Relaxed structures: Pm-3m SrTiO3(110) on Pnma La2TiO5(001)

2 cells of SrTiO3(110) on 1 of La2TiO5(001), with [001] along [010]; the film is strained by +0.4% and −0.4% in the plane and +0.1% along its normal. The learned potential PET-MAD placed the film on the substrate, for up to three pairs of terminations. DFT then relaxed up to 6 Å on each side of the interface, with the rest of the substrate held and the rest of the film rigid, and the same atoms of each slab alone.

The interface (16 La, 82 O, 14 Sr and 22 Ti atoms), relaxed in r2SCAN+rVV10:
134
Lattice="3.9194 0 0 0 10.9959 0 0 0 56" pbc="T T F"
O 2.942 2.511 7.376
La 0.976 3.834 7.6
O 2.947 8.784 7.943
O 2.945 5.235 8.239
Ti 0.974 8.959 8.371
O 0.979 10.551 9.078
La 2.939 1.129 9.28
O 0.978 2.503 9.506
O 0.983 7.912 9.806
La 2.944 6.413 10.107
O 0.984 5.174 10.893
O 2.937 2.94 11.194
Ti 0.994 3.421 11.177
O 2.939 10.926 11.444
La 0.98 9.537 11.868
O 2.94 8.006 12.182
O 0.98 3.003 12.966
La 2.939 1.494 13.271
O 0.98 0.092 13.739
Ti 2.939 7.625 14.031
O 0.98 8.112 13.992
O 2.939 5.906 14.509
La 0.98 4.445 15.017
O 2.939 3.089 15.179
O 2.939 8.587 15.661
La 0.98 9.943 15.823
O 2.939 0.408 16.331
Ti 2.939 2.127 16.809
O 0.98 2.614 16.848
O 0.98 5.59 17.101
La 2.939 6.992 17.568
O 0.98 8.501 17.874
O 2.939 2.495 18.655
La 0.98 4.004 18.96
O 2.939 5.406 19.428
O 2.939 8.382 19.681
Ti 0.98 8.868 19.72
O 0.98 10.588 20.198
La 2.939 1.053 20.706
O 0.98 2.409 20.868
O 0.98 7.906 21.349
La 2.939 6.551 21.512
O 0.98 5.09 22.02
O 2.939 2.884 22.537
Ti 0.98 3.371 22.498
O 2.939 10.904 22.79
La 0.98 9.502 23.257
O 2.939 7.993 23.563
O 0.981 2.868 24.326
La 2.942 1.384 24.737
O 0.982 0.038 25.166
O 2.972 5.794 25.319
Ti 3.029 7.584 25.333
O 0.969 8.136 25.307
La 1.004 4.53 26.073
O 2.957 3.243 26.928
O 2.936 8.56 27.058
La 0.98 9.877 27.323
O 2.942 0.56 27.449
O 0.975 6.192 27.452
Ti 2.946 2.078 28.344
La 2.937 6.692 28.588
O 0.992 2.406 28.813
O 0.984 8.182 29.547
O 0.984 10.89 29.752
O 0.986 5.473 30.03
O 2.948 1.809 30.45
Ti 0.987 1.384 30.71
Sr 2.94 9.678 30.99
Ti 0.981 7.005 31.063
O 2.945 7.056 31.122
Sr 2.943 4.33 31.238
O 0.986 3.069 32.247
O 0.991 0.382 32.321
O 0.991 8.573 32.352
O 0.984 5.834 32.649
Ti 0.965 9.836 33.745
O 2.953 9.915 33.705
Sr 2.939 1.578 33.783
Ti 0.98 4.293 33.766
O 2.945 4.288 33.801
Sr 2.939 7.061 33.837
O 0.991 0.209 35.146
O 0.986 2.911 35.126
O 0.987 8.47 35.108
O 0.986 5.658 35.247
Ti 0.985 1.577 36.532
O 2.945 1.577 36.532
Sr 2.945 4.326 36.532
Ti 0.985 7.075 36.532
O 2.945 7.075 36.532
Sr 2.945 9.824 36.532
O 0.985 0.203 37.913
O 0.985 2.952 37.913
O 0.985 5.701 37.913
O 0.985 8.45 37.913
Sr 2.945 1.577 39.294
Ti 0.985 4.326 39.294
O 2.945 4.326 39.294
Sr 2.945 7.075 39.294
Ti 0.985 9.824 39.294
O 2.945 9.824 39.294
O 0.985 0.203 40.675
O 0.985 2.952 40.675
O 0.985 5.701 40.675
O 0.985 8.45 40.675
Ti 0.985 1.577 42.056
O 2.945 1.577 42.056
Sr 2.945 4.326 42.056
Ti 0.985 7.075 42.056
O 2.945 7.075 42.056
Sr 2.945 9.824 42.056
O 0.985 0.203 43.437
O 0.985 2.952 43.437
O 0.985 5.701 43.437
O 0.985 8.45 43.437
Sr 2.948 1.552 44.783
Ti 0.989 4.267 44.828
O 2.945 4.338 44.818
Sr 2.948 7.05 44.783
Ti 0.989 9.765 44.828
O 2.945 9.835 44.818
O 0.988 0.383 46.048
O 0.988 5.881 46.048
O 0.985 3.135 46.321
O 0.985 8.633 46.321
Ti 0.988 1.314 47.596
Sr 2.946 4.26 47.554
Ti 0.988 6.812 47.596
Sr 2.946 9.758 47.554
O 2.946 1.731 47.711
O 2.946 7.229 47.711
O 0.985 5.411 48.633
O 0.985 10.909 48.633

The strained slab of Pm-3m SrTiO3(110) alone (42 O, 14 Sr and 14 Ti atoms), relaxed in r2SCAN+rVV10:
70
Lattice="3.9194 0 0 0 10.9959 0 0 0 32" pbc="T T F"
O 0.985 5.472 6.683
O 0.985 10.97 6.683
O 2.945 1.768 7.619
O 2.945 7.266 7.619
Ti 0.985 1.371 7.725
Sr 2.944 4.312 7.721
Ti 0.985 6.868 7.725
Sr 2.944 9.81 7.721
O 0.986 3.197 8.934
O 0.986 8.695 8.934
O 0.985 0.439 9.279
O 0.986 5.937 9.279
Sr 2.942 1.581 10.513
Ti 0.977 4.294 10.454
O 2.947 4.372 10.463
Sr 2.942 7.079 10.514
Ti 0.979 9.792 10.454
O 2.946 9.869 10.463
O 0.986 2.927 11.785
O 0.986 8.425 11.784
O 0.986 0.18 11.912
O 0.987 5.678 11.912
Ti 0.985 1.574 13.228
O 2.945 1.574 13.228
Sr 2.945 4.323 13.228
Ti 0.985 7.072 13.228
O 2.945 7.072 13.228
Sr 2.945 9.821 13.228
O 0.985 0.2 14.609
O 0.985 2.949 14.609
O 0.985 5.698 14.609
O 0.985 8.447 14.609
Sr 2.945 1.574 15.99
Ti 0.985 4.323 15.99
O 2.945 4.323 15.99
Sr 2.945 7.072 15.99
Ti 0.985 9.821 15.99
O 2.945 9.821 15.99
O 0.985 0.2 17.371
O 0.985 2.949 17.371
O 0.985 5.698 17.371
O 0.985 8.447 17.371
Ti 0.985 1.574 18.752
O 2.945 1.574 18.752
Sr 2.945 4.323 18.752
Ti 0.985 7.072 18.752
O 2.945 7.072 18.752
Sr 2.945 9.821 18.752
O 0.985 0.2 20.133
O 0.985 2.949 20.133
O 0.985 5.698 20.133
O 0.985 8.447 20.133
Sr 2.948 1.549 21.479
Ti 0.989 4.264 21.524
O 2.945 4.335 21.515
Sr 2.948 7.047 21.479
Ti 0.989 9.762 21.524
O 2.945 9.832 21.515
O 0.988 0.38 22.744
O 0.988 5.878 22.744
O 0.985 3.132 23.018
O 0.985 8.63 23.018
Sr 2.945 4.257 24.25
Sr 2.945 9.755 24.25
Ti 0.988 1.311 24.293
Ti 0.988 6.809 24.293
O 2.946 1.728 24.407
O 2.946 7.226 24.407
O 0.985 5.408 25.329
O 0.985 10.906 25.329

The interface (16 La, 82 O, 14 Sr and 22 Ti atoms), relaxed in r2SCAN+rVV10:
134
Lattice="3.9194 0 0 0 10.9959 0 0 0 56" pbc="T T F"
La 2.944 6.976 6.645
O 0.983 8.088 6.733
O 2.899 5.631 8.218
O 2.946 8.518 8.426
Ti 0.978 8.883 8.552
O 0.982 10.592 8.986
La 2.939 1.161 9.575
O 0.978 2.38 9.752
O 0.983 7.931 10.125
La 2.94 6.422 10.341
O 0.98 5.184 11.122
Ti 0.984 3.417 11.317
O 2.939 2.945 11.365
O 2.939 10.953 11.544
La 0.98 9.495 12.052
O 2.94 8.036 12.375
O 0.98 3.003 13.141
La 2.939 1.494 13.446
O 0.98 0.092 13.914
Ti 2.939 7.625 14.206
O 0.98 8.112 14.167
O 2.939 5.906 14.684
La 0.98 4.445 15.192
O 2.939 3.089 15.354
O 2.939 8.587 15.836
La 0.98 9.943 15.998
O 2.939 0.408 16.506
Ti 2.939 2.127 16.984
O 0.98 2.614 17.023
O 0.98 5.59 17.276
La 2.939 6.992 17.743
O 0.98 8.501 18.049
O 2.939 2.495 18.83
La 0.98 4.004 19.135
O 2.939 5.406 19.603
O 2.939 8.382 19.856
Ti 0.98 8.868 19.895
O 0.98 10.588 20.373
La 2.939 1.053 20.881
O 0.98 2.409 21.043
O 0.98 7.906 21.524
La 2.939 6.551 21.687
O 0.98 5.09 22.195
O 2.939 2.884 22.712
Ti 0.98 3.371 22.673
O 2.939 10.904 22.965
La 0.98 9.502 23.432
O 2.939 7.993 23.738
O 0.98 2.882 24.528
La 2.94 1.369 24.908
O 0.98 10.976 25.253
O 2.943 5.791 25.358
Ti 2.947 7.61 25.538
O 0.979 7.949 25.501
La 0.983 4.819 26.028
O 2.939 8.68 27.083
O 2.94 0.474 27.282
La 0.98 9.895 27.357
O 2.942 3.278 27.566
O 0.982 5.826 27.923
Ti 2.942 1.739 28.569
O 0.98 1.656 28.892
La 0.98 4.267 29.349
O 2.941 2.793 30.371
O 2.941 10.878 30.353
O 2.947 5.472 30.621
Sr 0.976 1.313 31.479
O 0.983 9.286 31.579
Ti 2.938 9.683 31.685
O 0.986 4.027 31.902
Ti 2.936 4.065 31.863
Sr 0.979 6.756 31.904
O 2.942 7.986 32.981
O 2.959 2.524 33.11
O 2.946 10.783 33.112
O 2.942 5.278 33.336
O 0.997 1.215 34.526
Ti 2.894 1.305 34.512
O 0.983 6.795 34.533
Ti 2.931 6.81 34.513
Sr 0.972 9.542 34.521
Sr 0.969 4.036 34.573
O 2.945 2.653 35.87
O 2.941 8.189 35.853
O 2.953 10.887 35.894
O 2.942 5.438 35.965
Sr 0.981 1.289 37.275
O 0.981 4.038 37.275
Ti 2.941 4.038 37.275
Sr 0.981 6.787 37.275
O 0.981 9.536 37.275
Ti 2.941 9.536 37.275
O 2.941 2.663 38.656
O 2.941 5.412 38.656
O 2.941 8.161 38.656
O 2.941 10.91 38.656
O 0.981 1.289 40.037
Ti 2.941 1.289 40.037
Sr 0.981 4.038 40.037
O 0.981 6.787 40.037
Ti 2.941 6.787 40.037
Sr 0.981 9.536 40.037
O 2.941 2.663 41.418
O 2.941 5.412 41.418
O 2.941 8.161 41.418
O 2.941 10.91 41.418
Sr 0.981 1.289 42.799
O 0.981 4.038 42.799
Ti 2.941 4.038 42.799
Sr 0.981 6.787 42.799
O 0.981 9.536 42.799
Ti 2.941 9.536 42.799
O 2.941 2.663 44.18
O 2.941 5.412 44.18
O 2.941 8.161 44.18
O 2.941 10.91 44.18
Sr 0.985 4.063 45.526
Sr 0.985 9.561 45.526
O 0.981 1.277 45.561
Ti 2.945 1.348 45.571
O 0.981 6.775 45.561
Ti 2.945 6.846 45.571
O 2.944 5.232 46.791
O 2.944 10.73 46.791
O 2.941 2.48 47.064
O 2.941 7.978 47.064
Sr 0.982 1.355 48.296
Ti 2.944 4.301 48.339
Sr 0.982 6.853 48.296
Ti 2.944 9.799 48.339
O 0.982 3.884 48.453
O 0.982 9.382 48.453
O 2.941 0.204 49.376
O 2.941 5.702 49.376

The interface (16 La, 82 O, 14 Sr and 22 Ti atoms), relaxed in r2SCAN+rVV10:
134
Lattice="3.9194 0 0 0 10.9959 0 0 0 60.48" pbc="T T F"
La 2.939 7.465 7.655
O 0.976 6.422 7.996
O 0.981 9.132 8.158
O 2.94 8.225 9.885
Ti 0.977 8.872 9.922
O 0.979 10.458 10.749
La 2.939 1.049 10.963
O 0.979 2.314 11.072
O 0.981 7.804 11.602
La 2.941 6.545 11.778
O 0.983 5.094 12.335
Ti 0.985 3.352 12.637
O 2.938 2.851 12.705
O 2.939 10.923 12.963
La 0.98 9.512 13.36
O 2.939 7.957 13.701
O 0.98 3.003 14.496
La 2.939 1.494 14.802
O 0.98 0.092 15.269
O 0.98 8.112 15.522
Ti 2.939 7.625 15.561
O 2.939 5.906 16.04
La 0.98 4.445 16.547
O 2.939 3.089 16.71
O 2.939 8.587 17.191
La 0.98 9.943 17.353
O 2.939 0.408 17.861
Ti 2.939 2.127 18.34
O 0.98 2.614 18.378
O 0.98 5.59 18.631
La 2.939 6.992 19.099
O 0.98 8.501 19.404
O 2.939 2.495 20.185
La 0.98 4.004 20.491
O 2.939 5.406 20.958
O 2.939 8.382 21.211
Ti 0.98 8.868 21.25
O 0.98 10.588 21.729
La 2.939 1.053 22.236
O 0.98 2.409 22.398
O 0.98 7.906 22.88
La 2.939 6.551 23.042
O 0.98 5.09 23.55
Ti 0.98 3.371 24.029
O 2.939 2.884 24.067
O 2.939 10.904 24.32
La 0.98 9.502 24.788
O 2.939 7.993 25.093
O 0.974 3.038 25.895
La 2.938 1.482 26.218
O 0.989 0.08 26.59
O 0.985 8.136 26.903
Ti 2.933 7.653 26.965
O 2.922 5.915 27.349
La 0.954 4.44 27.809
O 2.904 3.227 28.017
O 2.951 8.699 28.533
La 0.995 9.974 28.59
O 2.98 0.577 28.729
Ti 3.004 2.128 29.638
O 0.927 2.752 29.789
O 2.878 1.622 31.356
La 0.946 2.213 32.683
O 2.738 3.558 33.598
O 2.677 0.926 34.072
O 2.734 6.578 34.111
Sr 0.775 5.237 34.959
O 0.782 2.517 35.174
Ti 2.781 2.48 35.218
O 0.777 8.266 35.185
Ti 2.738 7.867 35.283
Sr 0.773 10.795 35.451
O 2.743 4.065 36.446
O 2.734 9.61 36.519
O 2.747 1.32 36.777
O 2.746 6.842 36.777
Sr 0.778 2.531 38.035
Ti 2.695 5.246 37.969
O 0.793 5.281 37.971
Sr 0.774 8.023 38.039
O 0.78 10.807 38.041
Ti 2.733 10.775 38.011
O 2.745 3.861 39.301
O 2.74 9.362 39.338
O 2.745 6.602 39.423
O 2.739 1.122 39.455
O 0.78 2.521 40.757
Ti 2.74 2.521 40.757
Sr 0.78 5.269 40.757
O 0.78 8.018 40.757
Ti 2.74 8.018 40.757
Sr 0.78 10.768 40.757
O 2.74 1.146 42.138
O 2.74 3.895 42.138
O 2.74 6.644 42.138
O 2.74 9.393 42.138
Sr 0.78 2.521 43.519
O 0.78 5.269 43.519
Ti 2.74 5.269 43.519
Sr 0.78 8.018 43.519
O 0.78 10.768 43.519
Ti 2.74 10.768 43.519
O 2.74 1.146 44.9
O 2.74 3.895 44.9
O 2.74 6.644 44.9
O 2.74 9.393 44.9
O 0.78 2.521 46.281
Ti 2.74 2.521 46.281
Sr 0.78 5.269 46.281
O 0.78 8.018 46.281
Ti 2.74 8.018 46.281
Sr 0.78 10.768 46.281
O 2.74 1.146 47.662
O 2.74 3.895 47.662
O 2.74 6.644 47.662
O 2.74 9.393 47.662
Sr 0.783 2.495 49.008
O 0.78 5.281 49.043
Sr 0.783 7.993 49.008
O 0.78 10.779 49.043
Ti 2.744 5.21 49.053
Ti 2.744 10.708 49.053
O 2.742 1.326 50.273
O 2.742 6.824 50.273
O 2.739 4.078 50.546
O 2.739 9.576 50.546
Ti 2.743 2.257 51.821
Sr 0.781 5.204 51.779
Ti 2.743 7.755 51.821
Sr 0.781 10.701 51.779
O 0.781 2.674 51.936
O 0.781 8.172 51.936
O 2.74 0.856 52.858
O 2.74 6.354 52.858
